Relaxed structures from a DFT study of an extra O atom in amorphous WSi2

They can include metastable forms, forms that only their symmetry keeps from distorting, and reference structures, such as a clean host or a free molecule. Many lattices were held, and may come from another functional. Learned potentials proposed many of the starting structures, and made any amorphous part.

A cell of the glass with one added O atom (1 O, 72 Si and 36 W atoms), relaxed in r2SCAN:
109
Lattice="11.4671 0.0241 0.0447 0.0233 11.587 -0.0918 0.0459 -0.0916 11.9189" pbc="T T T"
Si 7.817 7.258 0.136
W 7.437 4.013 0.275
Si 5.245 2.421 0.372
Si 4.021 9.943 0.466
Si 5.448 7.298 0.603
W 10.192 3.237 0.738
Si 3.327 0.648 0.752
Si 0.064 5.593 0.837
Si 0.679 10.652 0.909
Si 3.081 7.685 0.997
Si 7.84 1.722 1.193
Si 0.612 8.022 1.237
W 5.752 0.078 1.457
W 1.021 1.553 1.6
Si 2.197 3.77 1.72
Si 9.165 5.317 1.891
Si 7.46 9.671 1.922
W 9.339 7.871 2.075
Si 9.857 10.543 2.14
Si 5.891 3.853 2.287
W 6.735 6.147 2.355
W 1.868 6.13 2.528
W 5.111 9.025 2.548
Si 10.116 1.41 2.558
W 3.935 2.191 2.728
Si 4.325 6.742 2.996
W 11.378 4.01 3.067
W 8.378 3.222 3.191
Si 6.491 1.531 3.337
W 0.259 9.203 3.342
Si 1.126 11.494 3.282
Si 10.784 6.511 3.502
Si 3.594 4.437 3.563
Si 4.727 11.283 3.597
Si 2.784 9.734 3.732
Si 1.72 2.357 3.897
Si 7.363 8.079 3.858
Si 9.406 9.318 4.295
W 7.212 10.838 4.252
Si 8.495 5.382 4.523
Si 5.808 5.632 4.697
Si 1.408 4.783 4.835
Si 8.69 1.185 4.886
Si 1.033 7.186 4.894
Si 4.372 8.455 4.936
Si 6.552 3.419 4.991
W 2.817 0.361 5.139
Si 10.524 2.974 5.146
Si 4.552 2.227 5.202
W 3.39 6.238 5.332
Si 0.335 10.873 5.516
W 10.62 5.58 5.847
Si 5.561 0.265 6.036
Si 6.684 9.113 5.977
W 2.033 8.95 6.199
Si 1.12 1.955 6.269
Si 9.447 8.147 6.317
W 8.479 3.349 6.39
W 7.518 6.582 6.442
Si 8.594 10.757 6.406
O 4.19 3.1 6.623
W 10.303 0.994 6.909
Si 0.955 4.215 7.141
Si 3.421 4.511 7.123
Si 5.258 5.98 7.12
Si 3.826 10.626 7.057
Si 0.124 7.47 7.245
W 4.867 8.323 7.417
W 1.659 0.081 7.777
Si 9.091 5.202 7.777
Si 2.817 6.99 7.783
W 10.741 9.881 7.769
Si 8.035 1.506 8.056
W 5.726 2.23 8.073
Si 6.833 4.541 8.212
W 7.769 9.155 8.24
Si 6.09 11.106 8.312
Si 9.989 3.074 8.582
Si 1.523 9.359 8.681
W 0.95 2.405 8.863
W 11.159 5.501 8.949
Si 3.451 1.54 8.967
Si 9.886 7.959 9.097
W 2.328 4.919 9.244
Si 8.914 11.204 9.153
Si 11.128 0.37 9.429
Si 6.179 7.67 9.48
Si 4.518 3.881 9.678
W 8.149 6.258 9.692
Si 4.41 9.399 9.841
Si 2.716 11.083 9.957
Si 1.273 6.955 10.124
Si 6.716 2.298 10.31
Si 11.063 9.691 10.443
W 5.064 0.403 10.55
W 3.954 6.883 10.553
Si 9.021 2.361 10.652
Si 6.022 5.375 10.689
Si 0.587 4.043 10.896
Si 9.716 4.941 11.032
Si 0.439 1.758 11.184
W 1.952 9.048 11.156
W 2.889 2.668 11.345
Si 7.51 11.512 11.268
W 10.482 7.352 11.398
W 6.382 9.313 11.503
W 10.029 0.208 11.782
Si 2.775 5.141 11.841
Si 9.001 9.42 11.852

A cell of the glass after its guest was taken out (72 Si and 36 W atoms), relaxed in r2SCAN:
108
Lattice="11.4671 0.0241 0.0447 0.0233 11.587 -0.0918 0.0459 -0.0916 11.9189" pbc="T T T"
Si 7.823 7.239 0.163
W 7.458 4.021 0.274
Si 5.274 2.41 0.367
Si 4.029 9.933 0.488
Si 5.458 7.283 0.646
Si 3.343 0.669 0.746
W 10.191 3.245 0.702
Si 0.08 5.59 0.81
Si 0.683 10.671 0.876
Si 3.091 7.694 1.035
Si 7.827 1.722 1.181
Si 0.617 8.03 1.231
W 5.743 0.076 1.46
W 1.017 1.55 1.573
Si 2.21 3.758 1.709
Si 9.162 5.324 1.899
Si 7.438 9.685 1.941
W 9.331 7.913 2.07
Si 9.887 10.552 2.095
Si 5.877 3.839 2.299
W 6.731 6.12 2.426
Si 10.078 1.4 2.509
W 1.857 6.11 2.526
W 5.088 8.984 2.578
W 3.93 2.163 2.773
W 11.326 4.011 3.021
Si 4.296 6.693 3.068
W 8.337 3.214 3.182
W 0.263 9.213 3.34
Si 1.16 11.487 3.257
Si 6.484 1.526 3.352
Si 10.754 6.517 3.48
Si 3.54 4.372 3.628
Si 4.7 11.28 3.603
Si 2.793 9.703 3.753
Si 1.664 2.341 3.873
Si 7.363 8.102 3.865
Si 9.399 9.358 4.295
W 7.166 10.847 4.272
Si 8.436 5.377 4.53
Si 5.793 5.517 4.731
Si 1.325 4.769 4.776
Si 8.659 1.201 4.892
Si 1.015 7.187 4.871
Si 4.326 8.351 4.964
Si 10.479 2.984 5.121
Si 6.399 3.277 5.127
W 2.805 0.367 5.171
W 3.344 6.11 5.411
Si 0.339 10.873 5.496
Si 4.233 2.372 5.593
W 10.583 5.602 5.805
Si 5.465 0.28 6.02
Si 6.646 9.113 5.995
W 2.034 8.916 6.206
Si 1.122 2.016 6.255
Si 9.409 8.161 6.308
W 8.438 3.388 6.381
Si 8.568 10.781 6.408
W 7.484 6.555 6.483
W 10.316 1.017 6.891
Si 1.099 4.322 7.084
Si 5.226 5.893 7.087
Si 3.845 10.57 7.108
Si 0.101 7.48 7.213
Si 3.783 4.039 7.305
W 4.863 8.253 7.421
W 1.672 0.084 7.747
Si 9.127 5.228 7.769
Si 2.797 6.965 7.798
W 10.742 9.901 7.759
W 5.781 2.359 7.972
Si 8.089 1.511 8.06
W 7.77 9.177 8.232
Si 6.139 11.206 8.243
Si 6.929 4.577 8.251
Si 10.036 3.107 8.534
Si 1.519 9.365 8.68
W 0.987 2.465 8.818
Si 3.471 1.556 8.872
W 11.202 5.514 8.905
Si 9.903 7.979 9.082
W 2.365 4.946 9.241
Si 8.936 11.218 9.177
Si 11.159 0.415 9.39
Si 6.191 7.676 9.475
Si 4.554 3.895 9.723
W 8.18 6.285 9.699
Si 4.426 9.412 9.819
Si 2.729 11.106 9.928
Si 1.293 6.954 10.158
Si 6.735 2.336 10.269
Si 11.072 9.708 10.422
W 5.089 0.449 10.482
Si 9.036 2.375 10.593
W 3.981 6.92 10.581
Si 6.052 5.403 10.693
Si 0.629 4.069 10.868
Si 9.751 4.947 10.996
Si 0.466 1.782 11.138
W 1.967 9.073 11.153
W 2.924 2.667 11.322
Si 7.496 11.503 11.265
W 10.499 7.364 11.384
W 6.366 9.301 11.507
W 10.027 0.232 11.716
Si 2.79 5.15 11.831
Si 8.999 9.423 11.847

A cell of the glass with one added O atom (1 O, 72 Si and 36 W atoms), relaxed in r2SCAN:
109
Lattice="11.6974 -0.0745 -0.1425 -0.0746 11.8536 -0.1595 -0.1432 -0.1586 11.5846" pbc="T T T"
W 10.656 3.044 -0.082
Si 1.585 11.413 -0.103
W 3.952 10.624 -0.004
W 4.389 4.186 0.11
W 1.485 5.293 0.176
W 11.585 7.892 0.247
Si 6.358 5.685 0.253
Si 6.656 3.049 0.385
Si 10.504 10.201 0.472
W 5.659 8.05 0.556
Si 9.203 1.07 0.825
W 3 1.548 1.037
W 8.599 6.586 1.136
Si 7.721 9.074 1.224
Si 1.076 2.978 1.321
Si 10.863 5.347 1.257
W 2.625 8.099 1.267
W 0.047 0.507 1.645
Si 5.138 0.473 1.741
Si 8.705 3.939 1.659
Si 3.872 5.993 1.84
Si 4.874 2.841 2.221
Si 9.991 8.399 2.212
Si 4.618 9.395 2.298
Si 0.629 9.77 2.307
Si 10.573 2.455 2.376
W 8.78 10.954 2.387
W 2.744 11.129 2.398
W 7.279 1.798 2.476
Si 1.242 6.283 2.484
W 2.688 3.997 2.823
Si 6.484 7.316 2.802
O 5.233 6.089 2.971
Si 1.705 1.474 3.327
Si 6.475 11.146 3.317
Si 10.853 11.683 3.595
Si 8.331 5.918 3.695
W 10.826 6.238 3.739
Si 2.828 8.202 3.741
W 9.366 3.545 4.147
Si 6.765 3.618 4.078
Si 0.516 4.253 4.259
Si 8.249 9.388 4.287
W 10.725 9.294 4.396
Si 8.603 0.982 4.463
Si 5.439 5.5 4.632
Si 1.631 10.29 4.584
Si 2.928 5.717 4.705
W 4.471 10.048 4.728
Si 3.457 0.551 4.778
Si 4.12 3.063 4.796
W 5.912 1.285 4.869
Si 11.029 2.044 5.219
Si 0.886 7.713 5.163
W 6.85 7.58 5.304
Si 9.365 7.444 5.502
Si 4.407 7.586 5.505
W 1.782 2.476 5.7
Si 10.195 5.157 5.989
Si 9.327 10.876 5.995
Si 7.886 2.954 6.064
Si 6.663 9.984 6.103
W -0.006 11.736 6.079
W 1.166 5.58 6.505
Si 5.073 11.684 6.682
Si 11.137 9.226 6.835
W 2.514 11.347 6.799
W 7.688 0.658 7.019
Si 5.479 2.467 6.979
Si 3.177 4.162 7.032
Si 6.304 5.623 6.962
Si 3.614 9.187 7.112
Si 10.149 1.363 7.424
Si 0.032 3.6 7.434
Si 3.45 6.709 7.551
Si 3.394 1.722 7.731
W 8.537 6.49 7.781
Si 6.394 8.143 7.812
Si 0.985 1.46 7.944
Si 11.073 6.6 7.934
W 1.407 8.2 8.082
W 7.119 3.655 8.289
Si 9.541 4.184 8.256
W 10.028 10.874 8.409
Si 8.645 8.848 8.638
W 6.746 10.673 8.563
Si 0.845 10.785 8.552
Si 4.216 10.952 8.95
Si 4.567 3.882 9.1
Si 6.508 1.369 9.252
W 4.381 8.481 9.338
W 5.499 6.102 9.429
Si 11.346 9.002 9.644
W 8.965 1.125 9.679
W 2.438 0.691 9.769
Si 0.24 3.867 9.761
Si 0.869 6.643 9.926
Si 7.82 5.727 10.104
Si 11.512 0.871 10.297
W 10.275 5.503 10.313
Si 8.365 3.469 10.527
Si 2.058 8.922 10.546
Si 8.591 10.555 10.508
Si 2.297 2.972 10.646
Si 9.192 7.834 10.732
Si 4.629 1.471 10.849
Si 6.092 9.763 10.8
Si 3.441 6.476 10.985
W 6.818 0.253 11.488

A cell of the glass after its guest was taken out (72 Si and 36 W atoms), relaxed in r2SCAN:
108
Lattice="11.6974 -0.0745 -0.1425 -0.0746 11.8536 -0.1595 -0.1432 -0.1586 11.5846" pbc="T T T"
W 10.669 3.058 -0.058
Si 1.586 11.417 -0.093
W 3.958 10.616 0.008
W 4.404 4.202 0.09
W 1.528 5.32 0.194
Si 6.411 5.637 0.22
W 11.57 7.89 0.263
Si 6.661 3.024 0.352
Si 10.506 10.205 0.478
W 5.564 7.943 0.684
Si 9.193 1.072 0.824
W 3.003 1.559 1.04
W 8.605 6.577 1.13
Si 10.878 5.347 1.262
W 2.6 8.145 1.264
Si 7.66 9 1.315
Si 1.096 3.01 1.361
Si 8.703 3.918 1.649
W 0.042 0.523 1.653
Si 5.128 0.475 1.747
Si 3.867 6.066 1.77
Si 4.899 2.851 2.19
Si 9.98 8.405 2.21
Si 4.6 9.431 2.331
Si 0.616 9.779 2.311
Si 10.57 2.458 2.397
W 8.755 10.944 2.37
W 2.728 11.15 2.404
W 7.272 1.796 2.457
Si 1.26 6.313 2.494
W 2.775 4.057 2.803
Si 6.447 7.167 2.87
Si 1.697 1.472 3.344
Si 6.469 11.148 3.331
Si 10.827 11.692 3.596
Si 8.354 5.911 3.695
W 10.839 6.238 3.731
Si 2.813 8.219 3.751
W 9.331 3.55 4.15
Si 6.754 3.612 4.054
Si 0.57 4.282 4.244
Si 8.236 9.382 4.261
W 10.714 9.303 4.393
Si 8.579 0.97 4.461
Si 5.465 5.532 4.489
Si 1.619 10.319 4.59
Si 2.987 5.784 4.66
Si 3.452 0.561 4.789
Si 4.1 3.043 4.804
W 4.461 10.066 4.75
W 5.907 1.287 4.875
Si 11.01 2.059 5.223
Si 0.871 7.727 5.168
W 6.859 7.623 5.295
Si 9.367 7.461 5.508
Si 4.423 7.617 5.503
W 1.759 2.483 5.703
Si 10.197 5.155 5.975
Si 9.329 10.863 5.999
Si 7.866 2.92 6.06
Si 6.672 10.004 6.12
W -0.015 11.747 6.084
W 1.179 5.582 6.482
Si 5.069 11.699 6.703
Si 11.135 9.221 6.836
W 2.517 11.355 6.815
Si 6.341 5.614 6.865
W 7.683 0.617 7.027
Si 5.453 2.504 6.955
Si 3.2 4.154 6.997
Si 3.603 9.191 7.131
Si 10.13 1.359 7.429
Si 0.041 3.62 7.44
Si 3.45 6.707 7.527
Si 3.381 1.74 7.736
W 8.543 6.489 7.766
Si 6.414 8.144 7.804
Si 0.977 1.464 7.95
Si 11.089 6.586 7.918
W 1.408 8.202 8.086
Si 9.538 4.188 8.238
W 7.116 3.637 8.286
W 10.027 10.865 8.418
Si 8.649 8.84 8.644
W 6.73 10.646 8.606
Si 0.839 10.788 8.557
Si 4.202 10.934 8.959
Si 4.547 3.879 9.078
Si 6.507 1.349 9.257
W 4.421 8.456 9.339
W 5.521 6.074 9.389
W 8.969 1.098 9.689
Si 11.351 9.023 9.675
W 2.437 0.697 9.776
Si 0.263 3.858 9.775
Si 0.849 6.669 9.94
Si 7.846 5.712 10.068
Si 11.521 0.88 10.322
W 10.289 5.489 10.307
Si 8.393 3.457 10.505
Si 2.081 8.929 10.529
Si 8.583 10.531 10.524
Si 2.317 2.983 10.648
Si 9.186 7.833 10.75
Si 4.628 1.451 10.853
Si 3.405 6.51 10.915
Si 6.098 9.674 10.87
W 6.805 0.213 11.493

A cell of the glass with one added O atom (1 O, 72 Si and 36 W atoms), relaxed in r2SCAN:
109
Lattice="11.6505 0.2769 -0.0096 0.2803 11.5556 -0.0369 -0.0101 -0.035 11.7562" pbc="T T T"
Si 10.426 0.758 0.116
Si 7.954 1.032 0.113
Si 2.4 9.538 0.29
Si 5.725 4.071 0.569
Si 5.061 10.929 0.625
W 11.564 3.024 0.794
Si 11.351 9.626 0.846
Si 1.514 5.03 0.878
Si 10.219 5.064 0.941
Si 8.649 7.525 0.882
Si 9.027 3.007 1.026
W 3.288 3.125 0.99
W 4.081 6.016 1.151
W 1.113 11.452 1.22
W 7.796 5.146 1.409
W 6.958 9.351 1.372
W 11.335 7.101 1.541
Si 9.25 10.353 1.557
Si 5.345 1.888 1.927
Si 2.147 7.461 1.92
Si 7.286 11.708 1.941
Si 3.211 0.645 2.023
Si 4.588 8.463 2.226
Si 6.352 6.895 2.488
W 9.528 1.252 2.707
Si 1.485 2.335 2.675
Si 2.29 9.791 2.802
W 5.536 4.156 3.001
Si 10.308 8.63 3.004
Si 10.9 3.62 3.228
Si 3.123 4.824 3.213
Si 7.996 3.321 3.288
Si 9.633 5.693 3.297
Si 0.828 5.616 3.436
Si 11.663 10.881 3.371
Si 6.093 10.202 3.631
W 3.84 2.362 3.949
W 8.651 10.12 3.981
W 6.556 1.22 4.127
W 0.938 8.058 4.079
W 1.916 0.388 4.229
W 7.293 5.554 4.466
Si 11.299 1.629 4.637
W 3.926 9.357 4.697
W 1.342 3.582 4.826
Si 3.032 7.003 4.828
Si 7.948 7.938 4.961
Si 9.048 0.759 5.148
Si 5.413 7.234 5.077
Si 4.375 0.261 5.272
Si 10.296 8.487 5.402
Si 6.107 3.325 5.52
W 4.226 4.956 5.526
Si 0.199 6.013 5.747
Si 7.271 11.001 5.803
Si 8.53 3.848 5.892
W 11.467 10.634 5.896
Si 10.846 3.9 6.151
W 9.372 6.238 6.302
Si 1.787 8.723 6.275
Si 3.166 2.716 6.399
Si 2.331 11.028 6.488
Si 5.532 9.232 6.568
Si 2.198 5.502 6.832
W 0.645 1.665 6.919
W 7.613 1.733 7.026
Si 9.374 11.061 7.228
W 6.859 7.186 7.273
W 3.721 7.609 7.33
Si 5.287 0.618 7.476
Si 4.885 5.48 7.846
Si 9.988 2.187 7.995
Si 8.948 8.243 7.988
Si 11.338 9.073 7.981
W 7.233 10.263 8.132
Si 11.529 11.532 8.216
O 1.836 4.655 8.264
Si 10.773 6.465 8.338
Si 6.573 3.4 8.522
W 8.946 4.45 8.499
Si 2.329 0.38 8.749
Si 4.027 2.297 8.674
Si 0.386 3.482 8.68
Si 1.661 7.803 8.793
Si 5.346 8.787 8.955
Si 6.84 5.694 9.298
Si 6.764 1.09 9.485
Si 3.028 9.608 9.587
W 9.129 0.474 9.692
Si 3.918 6.786 9.82
Si 2.313 5.075 9.894
Si 9.466 9.597 9.95
W 4.843 11.486 9.89
W 0.382 1.166 10.06
W 4.77 4.342 10.06
W 7.527 8.011 10.187
W 0.438 9.786 10.222
Si 10.03 3.046 10.373
W 11.349 5.416 10.5
W 7.488 3.183 10.824
Si 8.77 5.715 10.793
Si 6.858 10.295 10.805
Si 1.674 3.074 10.88
Si 10.979 7.833 10.901
Si 5.044 2.001 11.136
W 1.815 7.167 11.219
Si 2.602 0.873 11.356
W 4.631 8.62 11.357
Si 6.078 6.468 11.54
